Relaxed structures from a DFT study of CHF3 adsorbed on hydroxylated bixbyite Y2O3(111), with 3.1 bridging OH per nm²

They can include metastable forms and reference structures, such as a clean host or a free molecule. Learned potentials proposed many of the starting structures, and made any amorphous part.

A slab (CF3H13O78Y48), relaxed in r2SCAN+rVV10 with the first 49 atoms held:
143
Lattice="14.9658 0 0 -7.4829 12.9608 0 0 0 28" pbc="T T F"
H -1.825 3.313 5.002
H 5.525 9.718 5.001
H -3.696 12.884 5
H 0.259 6.599 5.153
H -1.896 9.438 5.152
H 1.629 9.884 5.155
O -1.912 3.443 5.949
O 5.454 9.578 5.948
O -3.539 12.895 5.947
O 0.044 6.606 6.089
O -1.782 9.615 6.089
O 1.737 9.692 6.09
O 3.625 6.319 6.573
O -3.821 6.657 6.573
O 0.195 12.936 6.573
O 10.947 0.073 6.771
O 9.253 3.142 6.771
O 2.075 3.438 6.77
O 5.58 3.372 6.772
O 7.615 6.438 6.772
O 9.425 9.44 6.77
Y -1.958 5.545 7.085
Y 3.656 8.487 7.086
Y -1.699 11.879 7.085
Y 3.739 2.058 7.239
Y 7.326 2.067 7.162
Y 11.31 2.204 7.24
Y 9.509 5.306 7.162
Y 5.612 5.577 7.162
Y 7.397 8.688 7.24
Y 1.765 5.472 7.426
Y -0.001 8.637 7.362
Y -3.624 8.691 7.426
Y 1.857 11.748 7.427
Y 0.221 2.395 7.503
Y -5.519 11.567 7.505
Y 5.295 11.95 7.504
O 1.839 0.818 7.775
O 13.335 1.179 7.775
O 7.274 10.954 7.776
O 5.481 0.798 8.087
O 11.531 4.343 8.086
O -0.264 4.528 8.118
O 5.435 7.81 8.087
O 3.69 10.464 8.118
O -3.429 10.92 8.118
O -1.657 7.545 8.301
O 1.773 7.75 8.301
O -0.12 10.617 8.302
O 7.569 2.312 9.308
O 5.698 5.241 9.309
O 9.174 5.395 9.307
O 11.024 1.926 9.477
O 3.641 2.445 9.481
O 7.781 8.581 9.476
O 2.046 5.157 9.645
O -4.036 8.606 9.644
O 1.989 12.15 9.642
O 0.229 2.147 9.732
O -5.736 11.684 9.734
O 5.507 12.081 9.732
Y 2.101 0.946 10.112
Y 13.094 1.343 10.11
Y 7.255 10.663 10.106
Y 5.614 1.343 10.191
Y 10.992 4.188 10.189
Y 5.834 7.418 10.189
Y 0.003 4.323 10.322
Y -3.743 10.789 10.326
Y 3.732 10.803 10.318
Y 7.481 4.315 10.356
Y 9.128 1.214 10.488
Y 3.97 4.445 10.497
Y 1.878 7.295 10.54
Y 9.347 7.295 10.483
Y -2.098 7.682 10.54
Y 0.224 10.935 10.537
O -0.219 6.485 10.917
O 1.976 9.523 10.911
O -1.753 9.906 10.913
O 4.025 0.02 11.011
O 12.928 3.469 11.006
O 5.492 9.462 10.996
O 7.185 0.06 11.189
O 11.318 6.191 11.188
O 3.942 6.702 11.195
O 5.784 3.232 11.398
O 9.271 3.389 11.391
O 7.392 6.33 11.383
O 13.186 0.861 12.348
O 1.642 1.103 12.35
O 7.622 10.969 12.353
O 0.272 4.109 12.521
O -4.055 10.652 12.536
O 3.781 11.136 12.523
O 9.533 0.824 12.587
O 3.437 4.293 12.602
O 9.468 7.839 12.587
O 1.644 7.474 12.861
O -1.833 7.802 12.861
O 0.197 10.644 12.853
Y -1.972 10.012 13.149
Y -1.76 3.152 13.213
Y -0.195 6.227 13.162
Y 2.184 9.666 13.15
Y 5.63 9.871 13.189
Y -3.868 12.901 13.218
Y 7.484 12.956 13.289
Y 3.631 6.427 13.445
Y -3.731 6.575 13.424
Y 0.083 12.904 13.425
Y 9.356 3.046 13.543
Y 7.659 6.561 13.527
Y 11.319 0.144 13.574
Y 1.945 3.079 13.573
Y 5.452 3.336 13.551
Y 9.175 9.719 13.582
O 7.346 2.191 13.922
O -2.064 5.191 13.869
O 9.401 5.257 13.914
O 5.719 5.513 13.928
O 4.035 8.58 13.864
O -1.95 12.144 13.873
O 3.811 1.969 14.091
O 11.355 2.309 14.092
O 7.257 8.656 14.13
O -0.049 2.024 14.56
O 5.746 11.898 14.559
O -5.699 11.978 14.564
O 1.789 5.217 14.666
O -3.92 8.708 14.704
O 2.031 11.961 14.69
H -0.278 2.042 15.493
H 5.593 7.784 15.547
H 5.84 11.68 15.49
H -5.578 12.174 15.497
H 1.772 5.369 15.615
H 1.97 11.818 15.639
H -3.765 8.717 15.652
F 3.977 6.708 16.14
C 5.076 7.461 16.451
F 5.85 6.712 17.243
F 4.639 8.507 17.167

A slab (CF3H13O78Y48), relaxed in r2SCAN+rVV10 with the first 49 atoms held:
143
Lattice="14.9658 0 0 -7.4829 12.9608 0 0 0 28" pbc="T T F"
H -1.825 3.313 5.002
H 5.525 9.718 5.001
H -3.696 12.884 5
H 0.259 6.599 5.153
H -1.896 9.438 5.152
H 1.629 9.884 5.155
O -1.912 3.443 5.949
O 5.454 9.578 5.948
O -3.539 12.895 5.947
O 0.044 6.606 6.089
O -1.782 9.615 6.089
O 1.737 9.692 6.09
O 3.625 6.319 6.573
O -3.821 6.657 6.573
O 0.195 12.936 6.573
O 10.947 0.073 6.771
O 9.253 3.142 6.771
O 2.075 3.438 6.77
O 5.58 3.372 6.772
O 7.615 6.438 6.772
O 9.425 9.44 6.77
Y -1.958 5.545 7.085
Y 3.656 8.487 7.086
Y -1.699 11.879 7.085
Y 3.739 2.058 7.239
Y 7.326 2.067 7.162
Y 11.31 2.204 7.24
Y 9.509 5.306 7.162
Y 5.612 5.577 7.162
Y 7.397 8.688 7.24
Y 1.765 5.472 7.426
Y -0.001 8.637 7.362
Y -3.624 8.691 7.426
Y 1.857 11.748 7.427
Y 0.221 2.395 7.503
Y -5.519 11.567 7.505
Y 5.295 11.95 7.504
O 1.839 0.818 7.775
O 13.335 1.179 7.775
O 7.274 10.954 7.776
O 5.481 0.798 8.087
O 11.531 4.343 8.086
O -0.264 4.528 8.118
O 5.435 7.81 8.087
O 3.69 10.464 8.118
O -3.429 10.92 8.118
O -1.657 7.545 8.301
O 1.773 7.75 8.301
O -0.12 10.617 8.302
O 7.57 2.315 9.307
O 5.7 5.242 9.308
O 9.172 5.394 9.307
O 11.027 1.927 9.477
O 3.639 2.443 9.479
O 7.779 8.581 9.477
O 2.044 5.157 9.644
O -4.039 8.607 9.643
O 1.991 12.151 9.643
O 0.23 2.146 9.735
O -5.733 11.683 9.736
O 5.505 12.081 9.734
Y 2.102 0.944 10.113
Y 13.094 1.342 10.112
Y 7.253 10.663 10.113
Y 5.615 1.346 10.186
Y 10.993 4.19 10.189
Y 5.836 7.422 10.19
Y 0.005 4.32 10.325
Y -3.738 10.787 10.328
Y 3.734 10.801 10.325
Y 7.481 4.319 10.36
Y 9.132 1.218 10.481
Y 3.97 4.444 10.489
Y 1.873 7.294 10.538
Y 9.344 7.294 10.484
Y -2.106 7.681 10.535
Y 0.225 10.936 10.532
O -0.226 6.484 10.913
O 1.974 9.52 10.911
O -1.748 9.901 10.906
O 4.03 0.021 11.015
O 12.931 3.469 11.008
O 5.49 9.46 11.009
O 7.182 0.066 11.185
O 11.314 6.188 11.186
O 3.94 6.703 11.19
O 5.784 3.231 11.393
O 9.273 3.391 11.391
O 7.386 6.331 11.391
O 7.623 10.982 12.35
O 13.183 0.863 12.351
O 1.649 1.101 12.354
O 0.273 4.119 12.532
O -4.031 10.659 12.543
O 3.771 11.134 12.532
O 9.535 0.829 12.58
O 3.434 4.285 12.588
O 9.474 7.84 12.578
O 0.195 10.664 12.837
O 1.633 7.468 12.856
O -1.843 7.802 12.853
Y -1.762 3.155 13.216
Y -0.21 6.239 13.152
Y 2.173 9.663 13.151
Y 5.625 9.855 13.216
Y -1.954 9.998 13.153
Y -3.868 12.901 13.216
Y 7.482 12.956 13.289
Y 3.648 6.434 13.426
Y -3.746 6.578 13.428
Y 0.095 12.917 13.404
Y 9.355 3.055 13.543
Y 5.448 3.333 13.543
Y 7.639 6.574 13.543
Y 11.316 0.145 13.576
Y 1.951 3.082 13.575
Y 9.181 9.719 13.577
O 7.346 2.192 13.921
O -2.07 5.193 13.87
O 9.385 5.263 13.92
O 5.705 5.5 13.923
O 4.009 8.573 13.871
O -1.946 12.148 13.942
O 3.814 1.964 14.099
O 11.351 2.312 14.094
O 7.28 8.673 14.092
O -0.048 2.03 14.563
O 5.744 11.9 14.564
O -5.692 11.983 14.564
O 1.879 5.213 14.698
O -3.961 8.681 14.711
O 2.008 11.985 14.693
H -0.281 2.043 15.496
H 5.846 11.693 15.496
H -5.583 12.175 15.499
H 1.788 5.347 15.645
H -3.745 8.702 15.647
H 1.92 11.832 15.638
F -1.124 9.69 15.652
H -1.708 11.597 15.889
C -1.344 10.758 16.495
F -0.179 11.013 17.098
F -2.216 10.341 17.416
